Relaxed structures: LuCuO2

In LuCuO2, a fraction x of the Cu atoms was replaced by Ag. Every composition used one cell of 12 atoms with 3 of these sites, and the atoms and the lattice relaxed.

Lu3Cu2AgO6 (C2/m), relaxed in PBEsol:
{"group": "C2/m", "cell": {"a": 5.916, "b": 10.218, "c": 6.141, "beta": 108.58}, "sites": [["Ag", "2c", 0, 0, 0.5], ["Cu", "4h", 0, 0.3318, 0.5], ["Lu", "2b", 0, 0.5, 0], ["Lu", "4g", 0, 0.1682, 0], ["O", "4i", 0.1167, 0, 0.8425], ["O", "8j", 0.1041, 0.3322, 0.8139]]}

Lu3Cu2AgO6 (C2/m), relaxed in r2SCAN:
{"group": "C2/m", "cell": {"a": 5.933, "b": 10.244, "c": 6.185, "beta": 108.44}, "sites": [["Ag", "2c", 0, 0, 0.5], ["Cu", "4h", 0, 0.3316, 0.5], ["Lu", "2b", 0, 0.5, 0], ["Lu", "4g", 0, 0.168, 0], ["O", "4i", 0.1174, 0, 0.8433], ["O", "8j", 0.1039, 0.332, 0.8133]]}

Lu3Cu2AgO6 (C2/m), relaxed in r2SCAN+rVV10:
{"group": "C2/m", "cell": {"a": 5.905, "b": 10.197, "c": 6.173, "beta": 108.39}, "sites": [["Ag", "2c", 0, 0, 0.5], ["Cu", "4h", 0, 0.3317, 0.5], ["Lu", "2b", 0, 0.5, 0], ["Lu", "4g", 0, 0.1681, 0], ["O", "4i", 0.1171, 0, 0.8427], ["O", "8j", 0.1039, 0.3321, 0.813]]}

Lu3CuAg2O6 (C2/m), relaxed in PBEsol:
{"group": "C2/m", "cell": {"a": 5.9, "b": 10.194, "c": 6.299, "beta": 108.0}, "sites": [["Ag", "4h", 0, 0.1652, 0.5], ["Cu", "2d", 0, 0.5, 0.5], ["Lu", "2a", 0, 0, 0], ["Lu", "4g", 0, 0.3345, 0], ["O", "4i", 0.1014, 0.5, 0.809], ["O", "8j", 0.1139, 0.1658, 0.8368]]}

Lu3CuAg2O6 (C2/m), relaxed in r2SCAN:
{"group": "C2/m", "cell": {"a": 5.915, "b": 10.217, "c": 6.355, "beta": 107.84}, "sites": [["Ag", "4h", 0, 0.1652, 0.5], ["Cu", "2d", 0, 0.5, 0.5], ["Lu", "2a", 0, 0, 0], ["Lu", "4g", 0, 0.3343, 0], ["O", "4i", 0.101, 0.5, 0.808], ["O", "8j", 0.1144, 0.1656, 0.8372]]}

Lu3CuAg2O6 (C2/m), relaxed in r2SCAN+rVV10:
{"group": "C2/m", "cell": {"a": 5.886, "b": 10.168, "c": 6.341, "beta": 107.76}, "sites": [["Ag", "4h", 0, 0.1655, 0.5], ["Cu", "2d", 0, 0.5, 0.5], ["Lu", "2a", 0, 0, 0], ["Lu", "4g", 0, 0.3344, 0], ["O", "4i", 0.1012, 0.5, 0.8078], ["O", "8j", 0.1142, 0.1657, 0.8367]]}

LuAgO2 (R-3m), relaxed in HSE06:
{"group": "R-3m", "cell": {"a": 3.427, "c": 18.662}, "sites": [["Ag", "3b", 0, 0, 0.5], ["Lu", "3a", 0, 0, 0], ["O", "6c", 0, 0, 0.3893]]}

LuAgO2 (R-3m), relaxed in r2SCAN:
{"group": "R-3m", "cell": {"a": 3.4, "c": 18.701}, "sites": [["Ag", "3b", 0, 0, 0.5], ["Lu", "3a", 0, 0, 0], ["O", "6c", 0, 0, 0.3894]]}

LuAgO2 (R-3m), relaxed in r2SCAN+rVV10:
{"group": "R-3m", "cell": {"a": 3.382, "c": 18.662}, "sites": [["Ag", "3b", 0, 0, 0.5], ["Lu", "3a", 0, 0, 0], ["O", "6c", 0, 0, 0.3896]]}
